Relaxed structures: F-43m TiNiSn(110) on P-4m2 AlGaAs2(100) [zincblende (110)]

1 cell of TiNiSn(110) on 1 of AlGaAs2(100), with [1-10] along [010]; the film is strained by −3.8% and −4.1% in the plane and +3.0% along its normal. The learned potential PET-MAD placed the film on the substrate, for up to three pairs of terminations. DFT then relaxed up to 6 Å on each side of the interface, with the rest of the substrate held and the rest of the film rigid, and the same atoms of each slab alone.

The interface (6 Al, 12 As, 6 Ga, 11 Ni, 11 Sn and 11 Ti atoms), relaxed in r2SCAN+rVV10:
57
Lattice="3.9959 0 0 0 5.6719 0 0 0 60.48" pbc="T T F"
As 3.987 1.241 7.266
Al 1.989 2.427 7.923
Ga 0 0.022 9.413
As 1.997 4.26 9.505
As 3.993 1.405 11.479
Al 1.996 2.828 11.505
Ga 0 0 13.49
As 1.998 4.251 13.49
As 0 1.421 15.488
Al 1.998 2.836 15.488
Ga 0 0 17.486
As 1.998 4.251 17.486
As 0 1.421 19.484
Al 1.998 2.836 19.484
Ga 0 0 21.482
As 1.998 4.251 21.482
As 0 1.421 23.48
Al 1.998 2.836 23.48
As 2.001 4.24 25.503
Ga 0.004 5.654 25.452
As 0.007 1.45 27.409
Al 2.005 2.858 27.547
Ga 0.009 0.083 29.364
As 2.008 4.179 29.606
Sn 0.013 1.57 31.58
Ti 0.013 4.426 31.615
Ni 2.01 3.073 31.653
Ni 0.014 0.184 33.723
Ti 2.011 1.591 33.719
Sn 2.011 4.395 33.774
Sn 0.014 1.536 35.874
Ni 2.012 3.016 35.889
Ti 0.014 4.41 35.894
Ni 0.016 0.181 38.024
Ti 2.012 1.581 38.024
Sn 2.013 4.38 38.024
Sn 0.015 1.544 40.17
Ni 2.014 3.017 40.17
Ti 0.014 4.417 40.17
Ni 0.016 0.181 42.316
Ti 2.012 1.581 42.316
Sn 2.013 4.38 42.316
Sn 0.015 1.544 44.462
Ni 2.014 3.017 44.462
Ti 0.014 4.417 44.461
Ni 0.016 0.181 46.607
Ti 2.012 1.581 46.607
Sn 2.013 4.38 46.607
Ni 2.014 3.015 48.731
Ti 0.015 4.418 48.73
Sn 0.015 1.542 48.756
Sn 2.013 4.38 50.85
Ni 0.016 0.176 50.893
Ti 2.014 1.568 50.926
Ni 2.013 2.928 52.91
Ti 0.014 4.317 52.91
Sn 0.014 1.417 53.253

The strained slab of F-43m TiNiSn(110) alone (11 Ni, 11 Sn and 11 Ti atoms), relaxed in r2SCAN+rVV10:
33
Lattice="3.9959 0 0 0 5.6719 0 0 0 35.84" pbc="T T F"
Sn 0.021 1.382 6.921
Ni 2.019 2.957 7.344
Ti 0.021 4.305 7.344
Ni 0.021 0.192 9.313
Ti 2.018 1.619 9.292
Sn 2.019 4.423 9.4
Sn 0.02 1.551 11.468
Ni 2.018 3.034 11.504
Ti 0.021 4.425 11.5
Ni 0.021 0.203 13.629
Ti 2.018 1.603 13.629
Sn 2.019 4.402 13.629
Sn 0.021 1.565 15.775
Ni 2.019 3.039 15.775
Ti 0.02 4.439 15.774
Ni 0.021 0.203 17.92
Ti 2.018 1.603 17.92
Sn 2.019 4.402 17.92
Sn 0.021 1.565 20.066
Ni 2.019 3.039 20.066
Ti 0.02 4.439 20.066
Ni 0.021 0.203 22.212
Ti 2.018 1.603 22.212
Sn 2.019 4.402 22.212
Ni 2.02 3.036 24.335
Ti 0.021 4.439 24.335
Sn 0.021 1.564 24.36
Ni 0.022 0.197 26.497
Ti 2.02 1.59 26.53
Sn 2.018 4.401 26.454
Ni 2.019 2.949 28.515
Ti 0.02 4.338 28.514
Sn 0.02 1.439 28.858

The interface (6 Al, 12 As, 6 Ga, 11 Ni, 11 Sn and 11 Ti atoms), relaxed in r2SCAN+rVV10:
57
Lattice="3.9959 0 0 0 5.6719 0 0 0 60.48" pbc="T T F"
As 1.995 4.082 7.252
Ga 3.993 5.254 7.944
Al 1.998 2.846 9.383
As 3.994 1.431 9.501
As 2.001 4.216 11.456
Ga 0.004 5.653 11.499
As 0 1.421 13.477
Al 1.998 2.836 13.477
Ga 0 0 15.475
As 1.998 4.251 15.475
As 0 1.421 17.473
Al 1.998 2.836 17.473
Ga 0 0 19.471
As 1.998 4.251 19.471
As 0 1.421 21.469
Al 1.998 2.836 21.469
Ga 0 0 23.467
As 1.998 4.251 23.467
Al 1.997 2.815 25.438
As 3.995 1.406 25.49
As 1.996 4.286 27.387
Ga 3.994 0.022 27.537
Al 1.996 2.88 29.323
As 3.994 1.334 29.612
Ti 1.996 1.509 31.644
Sn 1.996 4.32 31.588
Ni 3.994 0.171 31.654
Ni 1.996 2.951 33.744
Ti 3.994 4.364 33.729
Sn 3.994 1.494 33.788
Ni 3.994 0.112 35.904
Ti 1.996 1.505 35.908
Sn 1.996 4.304 35.889
Sn 3.994 1.476 38.039
Ni 1.997 2.949 38.039
Ti 3.994 4.349 38.039
Ni 3.995 0.113 40.185
Ti 1.996 1.513 40.185
Sn 1.996 4.312 40.185
Sn 3.994 1.476 42.331
Ni 1.997 2.949 42.331
Ti 3.994 4.349 42.331
Ni 3.995 0.113 44.477
Ti 1.996 1.513 44.476
Sn 1.996 4.312 44.477
Sn 3.994 1.476 46.622
Ni 1.997 2.949 46.622
Ti 3.994 4.349 46.622
Ni 3.995 0.11 48.746
Ti 1.996 1.514 48.745
Sn 1.996 4.31 48.771
Sn 3.994 1.476 50.865
Ni 1.997 2.943 50.908
Ti 3.995 4.336 50.941
Ni 3.994 0.024 52.926
Ti 1.995 1.413 52.925
Sn 1.995 4.185 53.268
